Relaxed structures: amorphous Si53B28Na14Ti5 oxide

A learned potential made each cell by melting and quenching, and DFT then relaxed it at 0 K.

A cell of the glass, with its volume free (B11Na5O63Si20Ti2), relaxed in r2SCAN+rVV10:
101
Lattice="11.1663 0 0 0 11.1663 0 0 0 11.1663" pbc="T T T"
O 6.31 5.077 0.539
B 10.656 1.264 0.945
O 3.254 2.328 0.912
O 2.284 9.738 1.017
Si 0.926 6.442 1.091
O 0.821 1.407 1.191
O 1.371 4.903 1.384
O 6.343 9.34 1.388
O 10.526 6.617 1.492
O 9.732 1.814 1.833
B 6.499 5.368 1.845
Si 2.126 1.923 1.98
O 1.835 7.393 2.064
O 8.537 8.183 2.084
Si 1.518 8.983 2.229
O 11.055 9.091 2.209
O 8.469 10.794 2.22
Si 7.592 9.455 2.379
O 7.501 4.692 2.504
O 5.737 6.305 2.548
Si 10.049 7.817 2.484
B 1.225 4.42 2.668
O 2.725 0.821 2.961
Si 9.056 0.894 3.013
O 1.729 3.158 2.98
O 4.526 10.098 3.496
O 0.581 5.042 3.66
O 1.984 9.59 3.665
O 7.89 1.648 3.839
B 5.982 6.739 3.832
O 7.053 9.447 3.903
Si 3.099 10.75 3.893
O 10.101 7.347 4.023
O 10.279 0.71 4.054
Si 7.698 4.806 4.121
Na 10.702 2.946 4.449
O 5.21 7.713 4.418
O 9.227 4.75 4.547
Si 5.556 9.302 4.473
O 7.007 6.224 4.589
O 6.754 3.701 4.846
Ti 10.724 5.91 5.011
O 5.574 1.319 5.103
Si 6.974 2.119 5.096
O 3.29 5.705 5.291
O 3.23 0.128 5.421
B 10.311 0.288 5.433
O 1.149 6.97 5.422
Na 2.302 3.638 5.494
B 2.42 6.791 5.65
O 5.425 9.979 5.942
O 9.799 10.384 5.902
Si 4.73 0.299 6.089
Na 11.056 8.721 6.104
O 11.041 1.296 6.162
O 0.106 4.348 6.234
B 4.065 6.346 6.295
O 7.692 1.921 6.544
O 3.297 7.487 6.521
O 10.01 6.681 6.703
O 5.063 5.802 7.019
Na 7.594 6.127 7.188
O 8.81 3.915 7.304
O 1.933 2.082 7.445
O 4.676 0.922 7.548
B 8.11 2.743 7.599
O 3.228 4.042 7.636
Si 10.413 4.128 7.582
Si 0.414 1.504 7.673
O 5.728 3.379 7.925
B 10.696 6.602 7.885
Si 4.729 4.59 8.109
B 2.635 2.955 8.241
O 0.293 7.673 8.318
O 10.831 2.772 8.382
O 0.25 0.22 8.638
O 10.659 5.409 8.587
Ti 6.016 1.608 8.691
O 6.722 11.101 8.819
O 7.837 2.357 8.858
O 8.984 10.488 9.105
B 7.653 10.292 9.346
O 7.248 5.844 9.366
O 2.732 2.815 9.582
O 4.677 5.242 9.59
O 2.322 8.968 9.635
Si 0.893 8.204 9.742
Si 10.414 10.749 9.763
O 7.243 9.246 10.138
O 5.087 1.793 10.248
Na 8.272 4.095 10.338
Si 5.995 5.933 10.31
O 11.028 9.336 10.29
O 2.794 0.353 10.358
Si 3.504 1.795 10.568
O 1.071 6.925 10.725
O 4.595 9.762 10.739
Si 3.009 9.965 10.728
O 5.544 7.386 10.866
O 10.227 0.604 11.011
Si 5.936 8.924 11.041

A cell of the glass, with its volume free (B10Na6O62Si20Ti2), relaxed in r2SCAN+rVV10:
100
Lattice="11.4484 0 0 0 11.4484 0 0 0 11.4484" pbc="T T T"
O 4.381 10.14 0.027
Ti 4.836 8.204 0.347
O 9.273 2.662 0.404
O 6.413 7.245 0.388
O 4.45 4.407 0.472
O 7.485 4.711 0.47
Si 6.166 1.353 0.68
Na 1.027 7.184 0.738
O 10.363 5.588 0.82
O 1.907 5.015 0.924
O 3.64 6.954 1.033
Si 1.231 3.527 1.24
B 4.992 10.413 1.217
Si 8.136 3.459 1.272
Si 3.446 5.36 1.315
O 2.219 2.336 1.427
O 5.496 0.19 1.592
O 6.985 2.395 1.639
O 5.101 9.251 1.964
Na 1.572 0.255 2.105
Si 10.36 4.883 2.298
O 0.105 3.808 2.396
O 8.932 4.13 2.534
O 3.497 5.077 2.916
O 1.235 9.63 3.091
O 10.655 6.114 3.286
O 5.779 6.069 3.439
Na 3.33 8.904 3.416
O 8.286 7.142 3.721
Si 4.34 5.691 4.137
Si 9.824 7.112 4.258
O 10.467 8.57 4.262
Si 7.002 6.459 4.423
Si 0.419 9.426 4.419
O 3.781 7.082 4.761
O 7.381 5.011 5.037
O 11.441 10.851 5.158
O 4.498 4.63 5.385
O 4.016 9.729 5.384
O 6.431 7.486 5.555
O 1.273 8.615 5.593
O 9.803 6.383 5.718
O 0.053 4.733 5.81
B 10.202 5.098 6.02
O 2.294 4.355 6.134
Ti 4.783 8.019 6.088
B 3.634 4.246 6.375
Si 7.704 4.272 6.404
O 9.329 4.162 6.471
B 4.415 10.305 6.544
O 6.996 2.813 6.616
O 1.689 0.743 6.693
B 1.072 4.594 6.679
Si 0.308 11.328 6.663
O 3.944 0.027 7.152
Si 1.236 8.655 7.205
O 10.558 0.744 7.29
B 2.873 0.84 7.343
O 5.289 9.515 7.254
O 4.104 3.722 7.556
O 4.514 6.902 7.562
O 0.515 10.038 7.642
O 7.195 5.209 7.65
O 0.478 7.334 7.74
O 2.717 8.646 7.893
O 0.852 4.762 8.042
Si 7.106 2.242 8.151
O 2.985 1.778 8.378
O 8.697 2.239 8.409
O 6.545 0.787 8.559
Si 9.75 1.046 8.645
B 3.597 2.994 8.6
Na 6.651 8.002 8.612
Si 3.541 7.475 8.742
B 6.656 4.763 8.823
Si 0.92 6.196 8.805
O 6.486 3.43 9.106
O 8.928 11.243 9.23
O 2.457 6.388 9.262
Na 4.615 10.397 9.286
Si 7.348 11.246 9.709
O 10.743 1.678 9.764
O 6.348 5.712 9.758
O 6.741 9.823 9.824
O 3.645 3.455 9.89
O 4.427 8.043 9.936
O 9.822 4.279 9.956
O 11.367 6.353 10.062
O 8.675 6.594 10.54
Na 1.921 1.644 10.58
Si 10.384 2.942 10.708
Si 10.025 5.714 10.684
O 1.498 8.739 10.733
B 1.41 9.954 11.033
O 7.205 0.722 11.065
B 4.386 3.338 11.06
Si 7.206 6.072 11.096
O 5.01 2.156 11.306
O 0.386 3.293 11.295
O 1.325 11.167 11.354

A cell of the glass, with its volume free (B11Na5O63Si20Ti2), relaxed in r2SCAN+rVV10:
101
Lattice="11.2549 0 0 0 11.2549 0 0 0 11.2549" pbc="T T T"
Si 0.576 0.62 0.043
O 4.051 1.121 0.118
O 7.317 4.136 0.082
O 1.811 10.793 0.124
Si 6.6 6.865 0.358
O 9.428 9.033 0.408
O 4.709 3.575 0.48
Si 8.82 4.844 0.64
O 8.161 6.42 0.583
Si 5.753 9.844 0.629
O 6.233 8.34 0.949
Si 6.055 4.222 1.08
B 10.809 6.657 1.059
O 5.736 5.807 1.279
O 10.299 5.469 1.374
O 0.439 1.343 1.471
B 10.189 8.903 1.552
Na 8.15 11.253 1.636
O 8.821 3.782 1.987
O 10.677 7.719 1.951
O 5.852 10.742 1.956
O 10.425 10.025 2.313
B 1.369 1.72 2.393
O 6.514 3.328 2.398
B 7.842 2.992 2.51
O 2.493 0.977 2.66
O 1.121 2.915 3.025
O 8.25 1.784 3.102
O 4.336 9.557 3.316
B 5.27 10.661 3.295
B 3.596 1.393 3.424
Na 10.548 4.416 3.378
O 2.547 5.055 3.359
O 4.667 0.661 3.695
B 2.475 6.364 3.72
O 3.61 7.096 3.791
O 8.539 9.737 3.916
Si 10.116 10.099 3.91
O 3.547 2.66 3.993
Si 2.253 3.608 3.978
O 1.232 6.899 4.034
O 10.237 0.397 4.329
O 6.318 10.445 4.338
Si 3.847 8.569 4.45
Si 9.127 1.595 4.501
B 7.415 9.788 4.703
O 11.013 9.079 4.789
O 9.746 2.999 4.958
Si 1.046 8.14 5.094
O 2.4 9.027 5.077
O 7.002 6.736 5.269
O 1.569 3.732 5.431
O 7.475 4.422 5.389
B 6.591 5.434 5.464
O 4.891 8.432 5.688
O 8.118 1.345 5.751
O 5.272 5.245 5.788
O 7.453 9.132 5.937
Si 6.348 7.936 6.169
Na 6.067 0.483 6.335
Ti 8.367 3.196 6.415
O 0.867 7.417 6.535
Si 1.979 3.683 6.99
O 3.581 3.862 7.14
O 3.316 6.454 7.084
Si 4.441 5.232 7.166
O 9.603 3.919 7.535
Si 1.765 6.514 7.553
O 1.63 2.247 7.662
O 7.056 2.819 7.724
O 1.244 4.97 7.675
O 6.329 7.538 7.723
Na 8.714 8.142 7.825
O 6.14 10.48 8.323
O 5.354 5.417 8.458
O 7.734 5.83 8.605
B 6.398 6.378 8.746
O 10.354 6.699 8.774
B 6.854 2.138 8.873
Ti 9.331 5.114 8.86
Na 4.769 8.737 8.876
O 1.676 7.25 8.996
Si 2.155 1.763 9.113
O 2.942 0.297 9.193
O 7.75 1.156 9.263
O 8.675 9.966 9.261
Si 7.25 10.859 9.361
O 5.712 2.297 9.617
O 11.094 9.039 9.617
O 3.16 2.893 9.698
Si 0.213 7.448 9.676
O 6.178 6.998 10.048
O 0.896 1.672 10.118
Si 9.883 9.84 10.325
O 9.593 4.428 10.48
Si 4.464 2.498 10.581
Si 3.292 11.085 10.758
O 10.395 -0.001 10.903
O 6.855 10.585 10.939
O 4.309 9.832 11.018
O 0.281 6.908 11.177

A cell of the glass, with its volume free (B11Na5O63Si20Ti2), relaxed in r2SCAN+rVV10:
101
Lattice="11.4356 0 0 0 11.4356 0 0 0 11.4356" pbc="T T T"
O 1.416 8.781 0.022
O 7.864 2.066 0.085
B 1.454 5.478 0.053
O 10.249 8.193 0.191
Si 2.953 9.116 0.244
Si 9.479 2.158 0.257
Si 6.755 3.197 0.342
Si 0.27 7.693 0.509
O 2.585 6.088 0.62
O 9.841 3.654 0.77
Si 8.945 5.017 0.872
O 5.766 10.581 1.101
Si 4.17 10.947 1.107
B 4.17 2.323 1.247
O 7.407 4.465 1.177
O 9.93 1.033 1.324
O 5.592 2.637 1.269
Si 9.492 10.903 1.459
O 3.894 0.947 1.69
O 3.318 9.657 1.782
O 9.458 6.032 1.967
O 0.46 7.273 2.038
O 3.548 3.281 2.195
Na 5.341 4.842 2.338
O 8.102 10.812 2.31
Si 6.65 10.163 2.42
O 10.613 10.18 2.383
O 6.609 8.565 2.505
O 4.893 6.922 2.966
Na 2.58 7.665 3.238
Ti 10.434 6.935 3.296
B 5.961 7.611 3.314
O 1.81 1.785 3.568
Si 2.934 2.942 3.624
O 5.898 10.824 3.706
Si 11.031 9.957 3.949
O 10.956 5.471 4.205
O 8.869 7.412 4.19
O 11.276 8.409 4.219
O 2.337 4.311 4.293
O 0.954 10.812 4.262
O 6.265 4.147 4.367
B 6.48 2.937 4.485
O 6.837 1.7 4.623
O 6.519 7.418 4.609
O 4.077 2.372 4.678
Si 1.294 0.851 4.784
O 9.879 10.608 4.896
Si 6.313 0.17 5.041
B 7.826 7.273 5.01
Na 4.822 6.045 5.234
O 0.025 1.603 5.396
O 2.789 7.182 5.42
B 2.192 4.642 5.621
Si 10.894 5.037 5.743
O 7.471 10.848 5.833
O 5.043 0.33 6.008
O 2.432 0.804 5.962
Si 3.9 1.466 6.029
O 10.016 3.691 5.998
O 0.991 4.797 6.24
Si 9.04 11.037 6.188
O 3.329 4.648 6.405
O 7.967 6.95 6.368
Si 10.461 2.21 6.488
B 2.243 7.504 6.519
O 9.211 1.181 6.559
O 10.266 6.211 6.665
B 9.042 6.637 7.133
O 4.166 2.38 7.338
O 9.382 10.086 7.453
O 1.73 7.761 7.629
Si 3.787 3.905 7.768
O 11.18 2.346 7.927
O 5.057 4.775 8.285
O 9.003 6.73 8.495
B 10.164 10.204 8.589
O 10.955 11.308 8.728
Na 11.388 7.173 8.757
O 2.67 3.862 8.91
Si 11.234 1.368 9.229
O 10.196 9.195 9.484
O 6.628 6.417 9.631
Si 5.642 5.143 9.75
O 1.238 1.49 9.945
Si 8.19 6.821 9.891
O 10.099 1.881 10.242
O 6.306 3.801 10.335
Ti 2.237 2.931 10.421
O 8.176 8.325 10.477
O 4.475 5.577 10.791
O 8.861 5.7 10.833
Na 6.056 9.035 10.757
B 9.489 9.046 10.769
O 0.507 6.343 10.993
O 3.64 10.467 11.018
O 3.94 7.864 11.234
O 3.654 2.479 11.333
O 1.31 4.146 11.397
B 3.679 6.512 11.36
O 9.233 10.315 11.42

A cell of the glass, with its volume free (B10Na6O62Si20Ti2), relaxed in r2SCAN+rVV10:
100
Lattice="11.349 0 0 0 11.349 0 0 0 11.349" pbc="T T T"
O 8.517 4.08 0.017
O 2.475 8.546 0.039
O 11.254 8.16 0.122
O 6.23 8.235 0.198
O 3.586 10.981 0.293
O 1.342 1.273 0.41
Si 11.029 1.16 0.456
O 10.43 2.701 0.544
Si 4.125 4.998 0.539
B 9.094 2.972 0.626
O 9.893 5.904 0.625
O 8.771 8.273 0.841
Si 6.767 1.488 1.037
Si 10.171 7.447 1.038
Si 3.116 9.584 1.087
Si 2.504 0.524 1.219
O 4.784 6.291 1.232
O 6.733 11.277 1.176
O 8.265 2.105 1.271
Si 5.439 7.718 1.515
O 10.603 0.143 1.565
O 3.702 3.993 1.728
O 4.298 8.82 1.866
Na 8.658 10.555 1.902
O 5.752 2.333 2.009
O 2.061 10.454 2.016
O 3.234 1.496 2.259
Si 4.283 2.703 2.52
O 10.715 7.474 2.555
O 6.46 7.553 2.756
Na 11.283 11.09 3.703
O 8.223 9.295 3.826
Si 7.497 7.838 3.94
O 8.661 6.713 4.032
Si 10.284 6.967 4.019
O 4.331 3.004 4.098
O 11.087 5.676 4.536
O 9.22 0.162 4.859
O 10.64 8.22 5.01
O 2.882 8.831 4.955
Si 8.365 10.259 5.192
O 6.669 7.915 5.351
Si 4.6 3.079 5.668
B 3.875 8.208 5.722
B 6.101 9.119 5.793
B 1.979 9.328 5.823
O 6.802 10.287 5.755
O 3.855 6.883 5.936
O 1.176 10.385 5.856
O 6.166 3.477 6.013
O 9.713 4.009 5.985
Si 11.14 5.242 6.132
B 10.212 8.635 6.243
O 4.82 9.073 6.23
O 3.727 4.306 6.31
O 4.269 1.713 6.443
Na 9.403 1.763 6.39
O 9.055 9.317 6.417
O 0.714 4.004 6.664
O 0.938 6.445 6.651
B 9.112 4.839 6.839
Si 4.085 5.713 7.017
O 9.872 5.989 7.028
B 0.838 7.679 7.088
O 1.939 8.574 7.106
O 11.007 8.423 7.347
Si 6.476 4.241 7.412
O 5.673 5.664 7.427
O 7.994 4.699 7.586
O 7.964 0.639 7.902
O 2.083 2.188 7.91
Na 7.858 7.132 7.941
Ti 1.151 10.4 7.89
O 11.093 0.258 7.995
B 6.737 0.49 8.106
Ti 3.649 1.273 8.116
Si 0.943 3.287 8.087
O 2.767 11.014 8.231
O 5.522 0.288 8.43
O 3.318 5.905 8.409
O 6.114 3.3 8.646
O 10.949 2.52 8.651
Na 9.298 10.261 8.854
B 10.892 1.191 9.004
O 1.278 4.407 9.203
O 0.853 9.588 9.512
Si 2.201 5.665 9.552
O 1.305 7.016 9.576
O 7.927 8.698 9.589
O 4.017 2.201 9.68
Si 5.414 2.923 10.057
O 10.597 0.718 10.246
Si 1.142 8.347 10.48
Na 5.716 10.633 10.634
O 7.885 6.277 10.734
O 6.358 1.888 10.835
O 5.185 4.283 10.902
Si 7.724 7.919 10.936
O 2.851 5.464 11.013
B 8.771 5.404 11.342

A cell of the glass, with its volume free (B11Na5O63Si21Ti), relaxed in r2SCAN+rVV10:
101
Lattice="11.1979 0 0 0 11.1979 0 0 0 11.1979" pbc="T T T"
Si 7.056 2.771 0.155
O 4.941 9.109 0.29
O 3.319 10.819 0.336
Si 10.956 5.107 0.392
O 8.438 2.16 0.746
B 3.457 5.33 0.76
B 3.767 9.613 0.802
O 6.666 10.97 0.826
O 0.425 3.708 0.877
Si 9.339 0.921 1.233
O 5.9 2.723 1.282
Na 9.561 8.141 1.284
O 3.195 4.165 1.429
O 3.736 6.472 1.439
O 10.272 5.766 1.732
O 3.142 8.984 1.842
O 10.768 1.365 1.856
Si 0.278 2.764 2.194
Si 6.981 10.99 2.409
O 8.585 0.175 2.473
Si 3.432 7.564 2.578
O 1.745 2.457 2.78
Si 5.784 2.458 2.874
Si 2.957 3.541 2.896
O 6.762 9.553 3.051
O 6.088 0.895 3.165
O 10.497 3.566 3.21
Si 10.105 5.14 3.232
O 4.307 2.828 3.403
O 2.113 7.19 3.453
O 6.933 3.296 3.639
O 4.679 7.683 3.6
O 8.6 5.347 3.718
O 9.137 8.518 3.701
O 5.935 5.681 3.787
O 2.438 4.655 3.945
B 5.775 7.022 4.049
O 11.181 5.894 4.168
Si 7.695 8.878 4.229
Si 7.191 4.762 4.265
Si 1.603 5.961 4.382
Na 9.956 10.724 4.421
O 6.761 7.655 4.762
O 7.857 10.079 5.367
Na 10.276 7.581 5.492
O 7.269 4.672 5.852
O 1.722 6.215 5.944
O 11.005 9.616 6.127
O 1.377 1.19 6.268
B 0.946 2.396 6.324
O 9.967 0.962 6.395
O 0.594 3.585 6.413
B 7.185 10.748 6.36
O 7.609 0.774 6.818
B 8.812 1.496 6.776
O 6.076 10.172 6.927
Ti 0.26 10.938 7.079
O 8.714 2.848 7.174
O 9.199 6.77 7.23
Si 7.5 3.934 7.259
Si 2.118 6.413 7.483
O 2.915 7.809 7.483
O 6.124 3.21 7.644
Na 10.528 4.596 7.967
O 2.99 5.167 8.044
O 1.75 10.226 7.992
B 8.291 6.44 8.101
O 4.9 0.932 8.275
O 7.883 5.099 8.338
Na 9.518 8.8 8.289
Si 5.358 10.584 8.327
O 0.778 6.553 8.425
Si 2.67 9.038 8.523
O 4.149 9.632 8.749
O 10.436 10.78 8.709
Si 5.45 2.339 8.816
O 7.713 7.421 8.983
O 4.216 3.192 9.358
Si 3.074 4.302 9.411
O 6.436 10.378 9.516
O 1.631 3.536 9.593
O 0.082 1.758 9.883
Si 0.684 7.365 9.903
O 2.049 8.296 9.864
O 6.54 2.084 9.999
Si 10.898 0.154 10.117
B 1.328 2.299 10.113
O 10.519 8.082 10.205
B 7.791 7.494 10.338
O 9.73 4.738 10.57
O 3.465 5.334 10.599
O 2.29 1.581 10.79
B 8.428 5.144 10.849
O 1.029 10.748 10.862
O 0.858 6.112 11
Si 6.341 9.761 10.99
B 2.195 0.231 11.077
O 7.389 4.316 11.052
O 8.207 6.463 11.119
O 7.49 8.622 11.074
O 9.666 11.159 11.181
